Relaxed structures from a DFT study of these cases:
- an O vacancy near the interface of amorphous SiO2 on amorphous InGaZnO4 (model 2)
- an O vacancy with added F near the interface of amorphous SiO2 on amorphous InGaZnO4 (model 2)

They can include metastable forms and reference structures, such as a clean host or a free molecule. Learned potentials proposed many of the starting structures, and made any amorphous part.

A periodic cell (Ga20In20O150Si35Zn20), relaxed in r2SCAN:
245
Lattice="11 0 0 0 11 0 0 0 26.7144" pbc="T T T"
In 0.017 8.94 0.047
O 3.457 9.042 0.042
In 8.415 5.774 0.112
Zn 9.099 1.132 0.247
O 7.087 1.367 0.159
O 7.343 3.888 0.493
Zn 10.694 3.564 0.674
O 6.741 6.883 0.775
O 6.716 9.438 1.034
Ga 2.544 10.515 1.044
O 9.792 10.486 0.967
Zn 5.944 0.205 1.083
Zn 2.671 7.543 1.19
O 9.745 7.739 1.28
O 3.981 6.277 1.717
O 9.559 2.379 1.828
Zn 2.327 2.542 1.762
O 1.456 9.144 1.751
O 4.226 10.998 1.774
O 1.626 0.817 2.141
O 1.01 4.083 2.059
O 9.079 5.286 2.116
In 8.517 9.19 2.258
Zn 10.709 6.501 2.382
Zn 10.579 0.693 2.457
In 7.9 3.408 2.595
In 5.737 6.672 2.63
O 3.554 3.337 2.935
O 1.494 6.828 2.92
In 2.849 5.247 3.193
O 6.586 1.957 3.317
O 7.497 7.623 3.479
Ga 4.55 10.246 3.459
O 8.935 10.796 3.519
Ga 1.631 8.572 3.613
O 6.75 5.045 3.651
O 3.524 8.745 3.715
In 0.06 3.587 3.839
O 6.347 10.178 3.784
Ga 8.493 5.948 3.863
Zn 4.81 2.388 4.01
Zn 1.917 0.798 4.266
O 0.171 1.609 4.257
Ga 7.348 0.651 4.429
O 9.134 4.04 4.422
O 4.438 6.25 4.431
O 10.081 6.695 4.428
O 3.853 0.621 4.479
O 0.904 9.985 4.589
Zn 10.067 0.069 5.15
O 1.548 4.629 5.084
Zn 6.882 8.673 5.129
Ga 5.724 5.127 5.341
Ga 3.71 7.709 5.468
O 1.785 7.761 5.54
O 8.62 1.332 5.637
O 4.559 3.629 5.584
O 5.026 9.002 5.974
Ga 2.765 3.604 6.141
In 0.245 6.318 6.139
O 6.646 6.718 6.127
O 8.318 9.562 6.097
O 6.166 0.961 6.231
O 2.368 1.784 6.291
In 9.024 3.229 6.432
O 7.03 4.208 6.419
Ga 1.084 9.458 6.447
In 4.291 0.072 6.51
O 10.987 10.954 6.912
O 3.971 6.662 7.037
O 9.543 5.291 7.125
Zn 7.848 0.372 7.288
Zn 6.142 2.672 7.281
Ga 7.728 5.78 7.33
O 2.682 9.872 7.25
Ga 0.888 1.465 7.415
O 10.89 3.006 7.411
O 10.862 8.304 7.438
Zn 5.565 7.734 7.498
Ga 9.043 8.826 7.584
O 2.806 4.105 7.899
O 8.037 2.252 8.136
O 1.058 6.079 8.189
Ga 2.962 5.945 8.369
O 8.192 7.388 8.355
O 4.411 0.611 8.584
Zn 0 4.482 8.686
O 8.361 10.114 8.784
Zn 3.327 2.493 8.87
O 5.393 3.054 9.011
O 1.654 1.42 9.092
O 7.18 5.231 9.073
O 5.407 8.729 9.057
Ga 0.65 7.809 9.227
In 3.527 9.705 9.168
O 2.561 7.739 9.542
Ga 8.589 2.686 9.82
O 4.157 5.749 9.815
Ga 8.701 6.164 9.822
Ga 5.641 4.638 9.926
O 0.489 9.57 10.026
Zn 9.815 10.565 10.026
O 9.953 1.498 10.174
O 9.482 4.371 10.15
O 10.313 7.066 10.233
In 7.016 8.94 10.312
In 5.258 1.33 10.433
Ga 0.685 1.984 10.527
O 1.035 3.808 10.827
O 3.672 2.631 10.85
O 7.338 2.145 11.102
Ga 3.691 7.078 11.133
O 3.483 10.586 11.055
O 7.867 7.113 11.183
O 6.082 10.618 11.319
O 8.715 9.735 11.526
Ga 2.729 3.909 11.667
In 1.556 10.114 11.733
O 5.892 4.74 11.757
Zn 10.57 4.659 11.918
O 5.293 7.865 11.87
O 0.914 1.103 12.11
O 2.977 5.68 12.239
In 9.649 7.942 12.251
O 2.695 8.263 12.272
In 7.619 0.392 12.452
Zn 6.913 3.385 12.668
O 10.771 6.293 12.842
In 6.68 6.413 12.784
In 4.383 9.644 12.765
Zn 1.459 7.034 13.161
O 0.291 9.069 13.286
O 2.592 3.415 13.441
O 6.181 1.836 13.491
O 8.083 4.726 13.512
O 10.341 3.443 13.603
O 8.157 7.592 13.831
O 2.436 10.487 13.798
O 8.977 0.737 13.858
In 0.964 2.093 13.915
O 5.596 10.48 14.194
In 3.468 5.079 14.271
O 5.272 6.228 14.421
Si 1.125 9.854 14.476
Si 9.172 4.088 14.563
Si 5.62 0.994 14.77
O 0.165 0.076 14.993
O 2.155 6.499 15.062
Si 9.521 -0.001 15.154
O 4.173 1.555 15.257
O 8.961 9.512 15.341
O 8.294 3.04 15.442
Si 8.156 8.124 15.362
O 4.001 8.243 15.612
O 9.859 5.024 15.711
Si 5.287 7.259 15.716
O 1.409 8.908 15.745
O 1.659 2.452 15.768
O 6.588 8.168 15.784
Si 2.496 7.76 16.043
O 6.614 1.148 16.054
Si 3.186 2.427 16.172
O 3.866 4.014 16.181
O 9.208 0.814 16.506
Si 7.989 1.87 16.513
O 8.867 7.239 16.489
Si 9.415 5.837 17.043
O 5.076 6.254 16.967
Si 4.655 4.777 17.445
O 2.502 7.484 17.619
O 3.235 1.993 17.718
O 5.935 3.921 17.831
O 8.272 5.071 17.896
O 7.968 2.442 18.024
O 10.616 6.146 18.079
O 0.871 0.761 18.413
Si 7.404 3.867 18.515
O 3.683 4.855 18.705
Si 2.087 1.796 18.83
O 10.096 9.688 19.083
Si 2.506 7.92 19.178
O 1.425 3.195 19.291
O 2.82 9.489 19.384
O 7.424 8.983 19.515
Si 10.938 10.993 19.496
Si 10.794 6.546 19.653
O 1.085 7.501 19.793
Si 8.892 8.882 19.908
O 2.912 1.092 20.037
O 3.625 7.112 20.004
O 9.827 1.049 20.1
O 7.333 3.934 20.126
Si 3.801 5.526 20.186
O 9.551 7.406 20.236
O 0.057 5.151 20.468
Si 2.548 10.6 20.539
Si 1.242 4.056 20.655
O 5.242 5.333 20.834
O 0.926 10.595 20.756
O 2.619 4.829 21.035
Si 6.501 4.512 21.398
Si 9.23 0.661 21.525
O 8.905 9.927 21.509
O 0.954 2.971 21.818
O 3.415 10.339 21.851
O 7.681 0.89 21.971
O 5.885 3.296 22.268
O 7.433 5.47 22.28
O 5.963 9.822 22.362
Si 7.475 10.324 22.465
O 10.192 1.175 22.686
Si 4.585 10.517 22.93
Si 0.296 2.28 23.107
O 4.992 1.04 23.291
O 8.249 7.786 23.337
O 9.769 5.792 23.515
Si 8.185 6.157 23.536
Si 5.385 2.576 23.601
O 10.58 3.415 23.974
O 8.06 10.203 23.974
O 1.363 1.52 24.069
O 4.033 3.254 24.239
O 1.203 5.511 24.337
O 4.006 9.816 24.254
Si 10.692 4.934 24.491
Si 8.802 8.822 24.475
O 6.553 2.737 24.734
O 3.244 7.277 24.746
O 10.354 8.954 24.803
O 7.566 5.733 24.94
Si 4.011 8.602 25.313
Si 2.191 6.219 25.408
O 5.584 8.265 25.502
Si 1.234 1.365 25.684
Si 3.607 3.466 25.782
O 8.141 8.362 25.894
O 3.053 4.953 26.037
O 10.232 4.935 26.069
O 1.568 10.873 26.189
O 10.827 1.908 26.251
O 2.419 2.416 26.312
Si 6.485 2.817 26.357
O 1.349 7.026 26.532
Si 6.709 8.256 26.626
O 4.887 3.026 26.705
